Relaxed structures: P42/nmc Zn3P2(100) on Pnma SrZrO3(001)

1 cell of Zn3P2(100) on 2 of SrZrO3(001), with [010] along [010]; the film is strained by +3.0% and +2.6% in the plane and −1.6% along its normal. The learned potential PET-MAD placed the film on the substrate, for up to three pairs of terminations. DFT then relaxed up to 6 Å on each side of the interface, with the rest of the substrate held and the rest of the film rigid, and the same atoms of each slab alone.

The interface (84 O, 48 P, 28 Sr, 72 Zn and 28 Zr atoms), relaxed in r2SCAN+rVV10:
260
Lattice="0 8.203 0 -11.6516 0 0 0 0 56" pbc="T T F"
O -9.732 0.054 6.638
O -3.907 0.054 6.638
O -9.732 4.051 6.637
O -3.906 4.051 6.637
O -6.043 6.154 7.14
O -0.218 6.154 7.14
Sr -8.597 6.155 7.349
Sr -2.771 6.155 7.349
Sr -8.569 2.054 7.511
Sr -2.743 2.054 7.511
O -6.005 2.052 7.586
O -0.179 2.052 7.586
Zr -11.409 4.15 7.58
Zr -5.583 4.15 7.58
Zr -11.409 8.158 7.579
Zr -5.584 8.158 7.579
O -7.525 4.293 8.732
O -1.699 4.293 8.732
O -7.524 8.012 8.733
O -1.698 8.012 8.733
O -10.53 4.355 9.334
O -4.704 4.355 9.334
O -10.528 7.947 9.331
O -4.703 7.947 9.331
O -8.913 2.052 10.004
O -3.087 2.052 10.004
Zr -8.702 0.008 10.404
Zr -2.876 0.008 10.404
Zr -8.701 4.094 10.405
Zr -2.876 4.094 10.405
Sr -6.022 6.154 10.438
Sr -0.196 6.154 10.438
Sr -11.468 2.052 10.466
Sr -5.642 2.052 10.466
O -8.619 6.153 10.814
O -2.793 6.153 10.814
O -7.064 0.313 11.657
O -1.238 0.313 11.657
O -7.064 3.789 11.657
O -1.238 3.789 11.657
O -9.977 0.313 12.093
O -4.151 0.313 12.093
O -9.977 3.789 12.093
O -4.151 3.789 12.093
O -11.544 6.152 12.9
O -5.718 6.152 12.9
Zr -5.826 0 13.321
Zr 0 0 13.321
Sr -8.561 2.051 13.285
Sr -2.735 2.051 13.285
Zr -5.826 4.102 13.321
Zr 0 4.102 13.321
Sr -8.917 6.152 13.356
Sr -3.091 6.152 13.356
O -5.933 2.051 13.741
O -0.107 2.051 13.741
O -7.5 4.414 14.548
O -1.675 4.414 14.548
O -7.5 7.89 14.548
O -1.675 7.89 14.548
O -10.413 4.414 14.984
O -4.588 4.414 14.984
O -10.413 7.89 14.984
O -4.588 7.89 14.984
O -8.846 2.051 15.791
O -3.02 2.051 15.791
Zr -8.739 0 16.212
Zr -2.913 0 16.212
Sr -11.474 2.051 16.247
Sr -5.648 2.051 16.247
Zr -8.739 4.102 16.212
Zr -2.913 4.102 16.212
Sr -6.004 6.152 16.176
Sr -0.178 6.152 16.176
O -8.631 6.152 16.632
O -2.806 6.152 16.632
O -7.064 0.313 17.439
O -1.238 0.313 17.439
O -7.064 3.789 17.439
O -1.238 3.789 17.439
O -9.977 0.313 17.875
O -4.151 0.313 17.875
O -9.977 3.789 17.875
O -4.151 3.789 17.875
O -11.544 6.152 18.682
O -5.718 6.152 18.682
Zr -5.826 0 19.103
Zr 0 0 19.103
Sr -8.561 2.051 19.067
Sr -2.735 2.051 19.067
Zr -5.826 4.102 19.103
Zr 0 4.102 19.103
Sr -8.917 6.152 19.138
Sr -3.091 6.152 19.138
O -5.933 2.051 19.523
O -0.107 2.051 19.523
O -7.5 4.414 20.33
O -1.675 4.414 20.33
O -7.5 7.89 20.33
O -1.675 7.89 20.33
O -10.406 4.341 20.773
O -4.582 4.35 20.785
O -10.402 7.965 20.77
O -4.577 7.956 20.777
O -8.756 2.054 21.679
O -2.948 2.055 21.668
Sr -0.186 6.147 21.884
Sr -5.992 6.153 21.935
Sr -11.528 2.101 22.002
Sr -5.705 2.095 22.044
Zr -8.733 4.12 22.011
Zr -2.921 4.116 22.038
Zr -8.723 8.19 21.99
Zr -2.918 8.2 22.006
O -8.693 6.156 22.286
O -2.879 6.16 22.328
O -1.07 0.101 23.044
O -6.911 0.092 23.088
O -1.082 4.042 23.071
O -6.945 4.063 23.134
O -9.693 0.17 23.829
O -9.77 3.902 23.81
O -3.965 3.891 23.84
O -3.923 0.189 23.853
O -11.413 6.152 24.361
O -5.711 6.165 24.43
O -5.983 2.07 24.612
O -0.095 2.071 24.644
Zr -11.589 0.015 24.681
Zr -5.825 0.035 24.791
Zr -5.838 4.12 24.848
Zr -0.011 4.137 24.771
Sr -8.633 6.114 24.798
Sr -8.491 2.039 24.899
Sr -2.897 6.192 24.862
Sr -2.643 1.999 25.08
O -1.658 4.243 25.917
O -7.5 4.122 26.034
O -1.433 7.953 25.987
O -7.398 8.02 26.058
P -4.58 1.732 27.407
P -10.127 1.802 27.494
Zn -8.895 3.918 27.473
P -4.607 5.689 27.453
P -10.212 6.028 27.511
Zn -8.768 8.021 27.515
Zn -2.583 4.39 27.588
Zn -0.551 7.484 27.62
Zn -5.697 7.889 27.879
Zn -5.766 3.674 28.026
Zn -3.31 1.45 29.344
Zn -11.589 1.98 29.384
Zn -8.593 1.726 29.473
P -1.476 3.767 29.466
Zn -8.597 5.936 29.529
Zn -3.417 6.261 29.457
P -1.69 7.9 29.532
P -7.503 3.826 29.599
Zn -11.538 5.491 29.55
P -7.322 7.911 29.599
Zn -5.789 3.813 31.273
Zn -5.64 7.942 31.278
P -10.346 1.679 31.425
Zn -2.7 3.819 31.437
Zn -0.365 7.84 31.438
P -4.437 1.827 31.476
P -4.475 5.81 31.513
P -10.262 5.902 31.484
Zn -9.076 3.746 31.709
Zn -8.976 7.938 31.739
Zn -3.129 1.449 33.44
Zn -6.194 1.806 33.439
Zn -11.599 2.025 33.433
P -7.415 3.824 33.437
P -1.529 3.796 33.435
Zn -11.539 5.509 33.438
Zn -6.218 5.856 33.44
Zn -3.14 6.158 33.432
P -7.316 7.938 33.436
P -1.527 7.903 33.436
Zn -9.072 3.803 35.146
Zn -8.968 7.915 35.141
P -10.313 1.708 35.423
P -4.476 1.79 35.382
Zn -2.793 3.792 35.379
P -4.499 5.797 35.373
P -10.29 5.904 35.429
Zn -0.342 7.911 35.428
Zn -5.815 3.786 35.667
Zn -5.711 7.897 35.66
Zn -3.191 1.464 37.372
Zn -8.593 1.68 37.367
Zn -0.005 2.048 37.367
P -7.474 3.753 37.368
P -1.611 3.795 37.37
Zn -11.646 5.541 37.369
Zn -8.572 5.834 37.369
Zn -3.251 6.185 37.367
P -7.375 7.866 37.367
P -1.611 7.898 37.369
Zn -5.817 3.786 39.069
Zn -5.714 7.899 39.075
P -10.311 1.703 39.31
P -10.291 5.898 39.31
Zn -0.343 7.908 39.31
P -4.477 1.791 39.362
Zn -2.798 3.789 39.359
P -4.503 5.799 39.361
Zn -9.075 3.795 39.594
Zn -8.97 7.907 39.597
Zn -3.129 1.449 41.305
Zn -6.194 1.806 41.304
Zn -11.599 2.025 41.298
P -7.415 3.824 41.302
P -1.529 3.796 41.3
Zn -11.539 5.509 41.304
Zn -6.218 5.856 41.305
Zn -3.14 6.158 41.297
P -7.316 7.938 41.301
P -1.527 7.903 41.302
Zn -9.072 3.803 43.011
Zn -8.968 7.915 43.006
P -4.476 1.79 43.248
Zn -2.793 3.792 43.244
P -4.499 5.797 43.238
P -10.313 1.708 43.288
P -10.29 5.904 43.295
Zn -0.342 7.911 43.294
Zn -5.815 3.786 43.533
Zn -5.711 7.897 43.525
Zn -3.253 1.365 45.212
Zn -8.58 1.726 45.202
Zn -0.038 2.061 45.219
P -7.447 3.782 45.217
Zn -0.024 5.53 45.178
Zn -8.536 5.846 45.175
Zn -3.261 6.216 45.226
P -7.414 7.893 45.159
P -1.652 3.816 45.265
P -1.575 7.908 45.258
P -4.614 1.794 47.122
Zn -5.99 3.906 47.103
P -10.233 5.961 47.127
Zn -6.026 7.91 47.054
P -10.348 1.804 47.218
Zn -2.987 3.726 47.199
P -4.495 5.896 47.253
Zn -0.398 7.741 47.251
Zn -9.075 3.793 47.672
Zn -9.164 8.036 47.841
Zn -0.144 4.936 48.368
Zn -3.09 0.901 48.477
Zn -0.51 2.041 48.697
Zn -2.695 6.15 48.73
Zn -6.481 1.828 48.86
Zn -6.432 5.907 48.862
P -7.376 3.874 49.227
P -7.335 7.961 49.213
P -1.848 3.881 49.339
P -1.375 8.006 49.407

The strained slab of P42/nmc Zn3P2(100) alone (48 P and 72 Zn atoms), relaxed in r2SCAN+rVV10:
120
Lattice="0 8.203 0 -11.6516 0 0 0 0 35.84" pbc="T T F"
P -4.532 1.945 6.915
P -4.534 5.691 6.913
P -10.212 1.589 7.018
P -10.21 6.034 7.016
Zn -3.052 3.82 7.133
Zn -9.574 3.811 7.308
Zn -8.846 7.914 7.307
Zn -5.237 7.92 7.327
Zn -0.055 7.912 7.31
Zn -5.765 3.818 7.606
P -1.455 3.815 8.833
Zn -3.36 1.463 8.881
Zn -3.364 6.174 8.882
P -1.697 7.919 8.911
Zn -11.632 1.998 9.014
P -7.6 3.811 9.024
Zn -11.619 5.618 9.01
P -7.154 7.916 8.972
Zn -8.546 1.655 9.099
Zn -8.536 5.969 9.102
Zn -5.843 3.814 10.744
Zn -5.535 7.919 10.734
Zn -2.63 3.814 10.865
Zn -0.419 7.888 10.877
P -10.303 1.701 10.962
P -4.446 1.847 10.996
P -4.452 5.782 10.99
P -10.295 5.939 10.96
Zn -9.08 3.807 11.202
Zn -8.993 7.927 11.284
Zn -3.116 1.454 12.92
Zn -6.181 1.812 12.92
Zn -11.586 2.031 12.913
P -7.402 3.829 12.918
P -1.516 3.801 12.916
Zn -11.526 5.514 12.919
Zn -6.205 5.862 12.92
Zn -3.127 6.164 12.912
P -7.303 7.943 12.916
P -1.514 7.909 12.917
Zn -9.059 3.809 14.627
Zn -8.955 7.92 14.621
P -10.3 1.713 14.903
P -4.463 1.795 14.863
Zn -2.78 3.798 14.859
P -4.486 5.803 14.854
P -10.277 5.909 14.91
Zn -0.329 7.916 14.909
Zn -5.802 3.792 15.148
Zn -5.698 7.903 15.14
Zn -8.58 1.686 16.848
Zn -11.644 2.053 16.847
P -7.462 3.758 16.849
Zn -11.633 5.547 16.85
Zn -8.559 5.839 16.849
Zn -3.238 6.191 16.848
P -7.362 7.872 16.847
P -1.598 7.904 16.85
Zn -3.178 1.47 16.853
P -1.598 3.8 16.85
Zn -5.804 3.792 18.55
Zn -5.701 7.904 18.555
P -10.298 1.708 18.79
P -4.464 1.797 18.843
Zn -2.785 3.795 18.84
P -4.49 5.804 18.841
P -10.278 5.903 18.791
Zn -0.33 7.914 18.791
Zn -9.062 3.8 19.074
Zn -8.958 7.913 19.078
Zn -3.116 1.454 20.786
Zn -6.181 1.812 20.785
Zn -11.586 2.031 20.779
P -7.402 3.829 20.783
P -1.516 3.801 20.781
Zn -11.526 5.514 20.784
Zn -6.205 5.862 20.786
Zn -3.127 6.164 20.778
P -7.303 7.943 20.782
P -1.514 7.909 20.782
Zn -9.059 3.809 22.492
Zn -8.955 7.92 22.487
P -4.463 1.795 22.728
Zn -2.78 3.798 22.724
P -4.486 5.803 22.719
P -10.3 1.713 22.768
P -10.277 5.909 22.775
Zn -0.329 7.916 22.774
Zn -5.802 3.792 23.013
Zn -5.698 7.903 23.005
P -7.401 7.899 24.64
Zn -3.24 1.37 24.693
Zn -8.567 1.731 24.683
Zn -0.025 2.066 24.7
P -7.434 3.788 24.698
P -1.639 3.821 24.746
Zn -0.011 5.536 24.658
Zn -8.523 5.852 24.656
Zn -3.248 6.221 24.707
P -1.562 7.913 24.739
Zn -6.013 7.916 26.535
P -4.601 1.8 26.603
Zn -5.977 3.912 26.584
P -10.22 5.966 26.607
P -10.335 1.809 26.699
Zn -2.974 3.732 26.68
P -4.482 5.901 26.734
Zn -0.385 7.747 26.732
Zn -9.062 3.798 27.153
Zn -9.151 8.041 27.322
Zn -0.132 4.942 27.848
Zn -3.077 0.907 27.958
Zn -0.497 2.047 28.178
Zn -2.682 6.155 28.211
Zn -6.468 1.833 28.34
Zn -6.419 5.912 28.343
P -7.363 3.879 28.708
P -7.322 7.966 28.694
P -1.836 3.886 28.82
P -1.363 8.011 28.887

The interface (84 O, 48 P, 28 Sr, 72 Zn and 28 Zr atoms), relaxed in r2SCAN+rVV10:
260
Lattice="0 8.203 0 -11.6516 0 0 0 0 56" pbc="T T F"
O -9.732 0.054 6.754
O -3.907 0.054 6.754
O -9.732 4.051 6.754
O -3.906 4.051 6.754
O -6.043 6.154 7.257
O -0.218 6.154 7.257
Sr -8.597 6.155 7.466
Sr -2.771 6.155 7.466
Sr -8.569 2.054 7.628
Sr -2.743 2.054 7.628
O -6.005 2.052 7.703
O -0.179 2.052 7.703
Zr -11.409 4.15 7.697
Zr -5.583 4.15 7.697
Zr -11.409 8.158 7.696
Zr -5.584 8.158 7.696
O -7.525 4.293 8.85
O -1.699 4.293 8.85
O -7.524 8.012 8.85
O -1.698 8.012 8.85
O -10.528 7.947 9.448
O -4.703 7.947 9.448
O -10.53 4.355 9.451
O -4.704 4.355 9.451
O -8.913 2.052 10.121
O -3.087 2.052 10.121
Zr -8.702 0.008 10.521
Zr -2.876 0.008 10.521
Zr -8.701 4.094 10.522
Zr -2.876 4.094 10.522
Sr -11.468 2.052 10.583
Sr -5.642 2.052 10.583
Sr -6.022 6.154 10.555
Sr -0.196 6.154 10.555
O -8.619 6.153 10.931
O -2.793 6.153 10.931
O -7.064 0.313 11.774
O -1.238 0.313 11.774
O -7.064 3.789 11.774
O -1.238 3.789 11.774
O -9.977 0.313 12.21
O -4.151 0.313 12.21
O -9.977 3.789 12.21
O -4.151 3.789 12.21
O -11.544 6.152 13.017
O -5.718 6.152 13.017
Zr -5.826 0 13.438
Zr 0 0 13.438
Sr -8.561 2.051 13.402
Sr -2.735 2.051 13.402
Zr -5.826 4.102 13.438
Zr 0 4.102 13.438
Sr -8.917 6.152 13.473
Sr -3.091 6.152 13.473
O -5.933 2.051 13.858
O -0.107 2.051 13.858
O -7.5 4.414 14.665
O -1.675 4.414 14.665
O -7.5 7.89 14.665
O -1.675 7.89 14.665
O -10.413 4.414 15.101
O -4.588 4.414 15.101
O -10.413 7.89 15.101
O -4.588 7.89 15.101
O -8.846 2.051 15.908
O -3.02 2.051 15.908
Zr -8.739 0 16.329
Zr -2.913 0 16.329
Zr -8.739 4.102 16.329
Zr -2.913 4.102 16.329
Sr -6.004 6.152 16.293
Sr -0.178 6.152 16.293
Sr -11.474 2.051 16.364
Sr -5.648 2.051 16.364
O -8.631 6.152 16.749
O -2.806 6.152 16.749
O -7.064 0.313 17.556
O -1.238 0.313 17.556
O -7.064 3.789 17.556
O -1.238 3.789 17.556
O -9.977 0.313 17.992
O -4.151 0.313 17.992
O -9.977 3.789 17.992
O -4.151 3.789 17.992
O -11.544 6.152 18.799
O -5.718 6.152 18.799
Zr -5.826 0 19.22
Zr 0 0 19.22
Sr -8.561 2.051 19.184
Sr -2.735 2.051 19.184
Zr -5.826 4.102 19.22
Zr 0 4.102 19.22
Sr -8.917 6.152 19.255
Sr -3.091 6.152 19.255
O -5.933 2.051 19.64
O -0.107 2.051 19.64
O -7.5 4.414 20.447
O -1.675 4.414 20.447
O -7.5 7.89 20.447
O -1.675 7.89 20.447
O -4.581 4.348 20.892
O -10.413 4.36 20.897
O -10.413 7.945 20.897
O -4.581 7.957 20.892
O -8.831 2.051 21.822
O -2.964 2.051 21.814
Sr -6.029 6.153 21.998
Sr -5.699 2.051 22.129
Zr -8.75 4.12 22.132
Zr -2.892 4.118 22.109
Sr -0.161 6.153 22.064
Zr -8.751 8.185 22.132
Zr -2.893 8.186 22.109
Sr -11.532 2.052 22.171
O -8.672 6.152 22.415
O -2.828 6.152 22.372
O -6.961 0.134 23.23
O -1.109 0.112 23.245
O -6.96 3.969 23.228
O -1.108 3.992 23.245
O -3.946 0.108 23.923
O -3.946 3.992 23.923
O -9.759 0.116 23.974
O -9.757 3.984 23.974
O -5.938 6.154 24.459
O -0.006 6.153 24.544
O -5.878 2.051 24.698
O -0.066 2.052 24.783
Sr -2.712 6.15 24.85
Zr -5.78 4.113 24.879
Sr -8.539 6.151 24.938
Zr -5.78 8.194 24.88
Sr -8.447 2.048 24.978
Sr -2.638 2.051 24.991
Zr -11.646 4.109 24.976
Zr -11.65 8.198 24.976
O -1.661 4.194 26.082
O -1.666 8.107 26.081
O -7.314 4.103 26.252
O -7.317 8.193 26.252
P -4.404 2.03 27.428
P -4.45 6.128 27.374
P -10.159 6.13 27.524
P -10.061 2.036 27.579
Zn -8.881 4.115 27.64
Zn -8.899 8.157 27.643
Zn -2.67 4.55 27.703
Zn -2.696 7.767 27.695
Zn -5.994 0.381 27.881
Zn -5.949 3.742 27.88
Zn -0.198 2.026 29.082
Zn -0.221 6.134 29.151
Zn -3.236 2.038 29.468
Zn -5.584 6.162 29.48
P -1.427 0.021 29.589
P -1.427 4.033 29.59
Zn -8.675 2.039 29.665
P -7.328 4.14 29.67
Zn -8.723 6.124 29.69
P -7.339 8.119 29.675
P -10.15 2.031 31.543
P -4.363 2.031 31.497
Zn -2.779 4.413 31.528
P -10.249 6.126 31.525
P -4.397 6.14 31.484
Zn -2.776 7.871 31.535
Zn -11.317 0.005 31.566
Zn -6.008 0.348 31.576
Zn -5.977 3.752 31.566
Zn -11.331 4.05 31.558
Zn -8.5 2.033 33.229
Zn -8.604 6.124 33.223
P -1.426 0.033 33.464
Zn -3.129 2.043 33.465
P -1.446 4.04 33.464
P -7.263 4.129 33.517
Zn -5.585 6.127 33.514
P -7.289 8.136 33.515
Zn -0.209 6.133 33.748
Zn -0.105 2.042 33.752
Zn -5.926 0.293 35.451
P -4.313 2.038 35.456
P -10.102 2.073 35.455
Zn -5.916 3.787 35.459
Zn -8.98 4.144 35.459
Zn -2.734 4.363 35.452
P -4.316 6.133 35.454
P -10.201 6.162 35.457
Zn -2.674 7.846 35.458
Zn -9.005 8.194 35.459
Zn -0.103 2.05 37.16
Zn -0.207 6.141 37.165
P -1.425 0.038 37.449
Zn -3.129 2.045 37.448
P -1.447 4.045 37.442
P -7.262 4.128 37.402
Zn -5.579 6.13 37.398
P -7.285 8.135 37.392
Zn -8.498 2.032 37.679
Zn -8.601 6.124 37.687
Zn -6.037 0.32 39.387
P -10.161 2.001 39.386
P -4.397 2.033 39.389
Zn -5.977 3.802 39.392
Zn -11.379 4.018 39.387
Zn -2.792 4.386 39.386
P -10.261 6.091 39.388
P -4.397 6.133 39.389
Zn -2.781 7.879 39.389
Zn -11.358 8.172 39.388
Zn -8.5 2.033 41.094
Zn -8.604 6.124 41.089
P -1.426 0.033 41.329
Zn -3.129 2.043 41.33
P -1.446 4.04 41.329
P -7.263 4.129 41.382
Zn -5.585 6.127 41.379
P -7.289 8.136 41.38
Zn -0.105 2.042 41.617
Zn -0.209 6.133 41.613
Zn -5.926 0.293 43.316
P -4.313 2.038 43.321
P -10.102 2.073 43.321
Zn -5.916 3.787 43.325
Zn -8.98 4.144 43.324
Zn -2.734 4.363 43.317
P -4.316 6.133 43.32
P -10.201 6.162 43.322
Zn -2.674 7.846 43.323
Zn -9.005 8.194 43.325
Zn -0.137 2.064 44.955
Zn -0.237 6.146 45.035
P -7.244 4.193 45.235
P -7.245 8.101 45.231
P -1.456 0.084 45.285
P -1.465 4.032 45.278
Zn -3.214 2.017 45.363
Zn -5.443 6.15 45.371
Zn -8.315 2.046 45.491
Zn -8.657 6.149 45.474
Zn -11.34 0.106 47.082
Zn -11.354 3.984 47.08
Zn -2.793 4.356 47.213
P -10.412 6.144 47.212
Zn -2.775 7.928 47.223
Zn -6.155 0.306 47.329
P -9.934 2.048 47.262
P -4.516 2.053 47.315
Zn -6.158 3.797 47.338
P -4.274 6.151 47.413
Zn -8.581 6.158 48.635
Zn -11.635 2.049 48.892
Zn -2.854 2.038 48.893
Zn -8.019 2.054 48.913
Zn -0.709 6.144 48.892
Zn -5.862 6.153 49.127
P -1.342 0.168 49.177
P -1.353 3.92 49.171
P -7.343 4.283 49.286
P -7.337 8.028 49.281

The strained slab of P42/nmc Zn3P2(100) alone (48 P and 72 Zn atoms), relaxed in r2SCAN+rVV10:
120
Lattice="0 8.203 0 -11.6516 0 0 0 0 35.84" pbc="T T F"
P -4.134 2.118 6.926
P -4.632 6.207 6.996
P -10.124 2.094 7.127
P -10.141 6.208 7.108
Zn -9.224 0.044 7.499
Zn -9.267 4.155 7.508
Zn -5.454 0.26 7.592
Zn -3.313 4.346 7.614
Zn -5.87 3.213 7.843
Zn -2.893 7.239 7.961
Zn -0.317 2.175 8.492
Zn -0.203 6.133 8.648
P -7.24 0.036 9.093
Zn -3.194 1.866 9.095
P -1.49 4.161 9.103
Zn -5.718 6.047 9.146
P -1.355 0.093 9.22
P -7.37 4.112 9.237
Zn -8.73 6.232 9.222
Zn -8.803 2.038 9.273
Zn -6.037 0.339 11.13
P -4.347 2.027 11.103
Zn -2.78 4.399 11.129
P -10.185 6.116 11.128
P -4.407 6.14 11.098
P -10.171 2.015 11.194
Zn -6.032 3.676 11.157
Zn -11.311 4.061 11.171
Zn -2.787 7.864 11.181
Zn -11.305 8.169 11.168
Zn -8.481 2.029 12.832
Zn -8.584 6.12 12.827
P -1.407 0.028 13.068
Zn -3.11 2.039 13.068
P -1.426 4.036 13.068
P -7.244 4.125 13.12
Zn -5.565 6.123 13.117
P -7.27 8.132 13.118
Zn -0.086 2.038 13.355
Zn -0.19 6.128 13.351
Zn -5.907 0.289 15.055
P -4.294 2.034 15.059
P -10.083 2.068 15.059
Zn -5.896 3.783 15.063
Zn -8.961 4.14 15.062
Zn -2.714 4.359 15.056
P -4.296 6.129 15.058
P -10.181 6.158 15.06
Zn -2.654 7.842 15.061
Zn -8.985 8.19 15.063
Zn -0.083 2.046 16.764
Zn -0.188 6.137 16.769
P -1.428 4.041 17.046
P -7.243 4.123 17.006
Zn -5.56 6.126 17.002
P -7.266 8.131 16.996
P -1.405 0.034 17.052
Zn -3.109 2.041 17.051
Zn -8.478 2.028 17.282
Zn -8.582 6.12 17.291
Zn -6.018 0.316 18.991
P -10.142 1.997 18.989
P -4.378 2.029 18.992
Zn -5.958 3.798 18.995
Zn -11.36 4.014 18.991
Zn -2.772 4.381 18.99
P -10.241 6.086 18.991
P -4.378 6.129 18.993
Zn -2.761 7.875 18.992
Zn -11.339 8.167 18.992
Zn -8.481 2.029 20.698
Zn -8.584 6.12 20.692
P -1.407 0.028 20.933
Zn -3.11 2.039 20.933
P -1.426 4.036 20.933
P -7.244 4.125 20.985
Zn -5.565 6.123 20.982
P -7.27 8.132 20.984
Zn -0.086 2.038 21.22
Zn -0.19 6.128 21.217
Zn -5.907 0.289 22.92
P -4.294 2.034 22.925
P -10.083 2.068 22.924
Zn -5.896 3.783 22.928
Zn -8.961 4.14 22.927
Zn -2.714 4.359 22.921
P -4.296 6.129 22.923
P -10.181 6.158 22.925
Zn -2.654 7.842 22.927
Zn -8.985 8.19 22.928
Zn -0.117 2.06 24.558
Zn -0.217 6.142 24.639
P -7.224 4.189 24.839
P -7.226 8.097 24.835
P -1.437 0.079 24.888
P -1.446 4.028 24.882
Zn -3.194 2.013 24.966
Zn -5.424 6.145 24.974
Zn -8.296 2.042 25.094
Zn -8.637 6.144 25.077
Zn -11.321 0.102 26.686
Zn -11.335 3.98 26.684
Zn -2.773 4.351 26.816
P -10.393 6.14 26.816
Zn -2.756 7.924 26.827
Zn -6.136 0.302 26.932
P -9.915 2.044 26.866
P -4.497 2.049 26.918
Zn -6.139 3.793 26.942
P -4.254 6.147 27.017
Zn -8.562 6.154 28.238
Zn -11.615 2.044 28.495
Zn -2.835 2.034 28.496
Zn -7.999 2.05 28.516
Zn -0.69 6.14 28.496
Zn -5.842 6.149 28.731
P -1.323 0.164 28.78
P -1.334 3.916 28.774
P -7.324 4.279 28.89
P -7.318 8.023 28.885
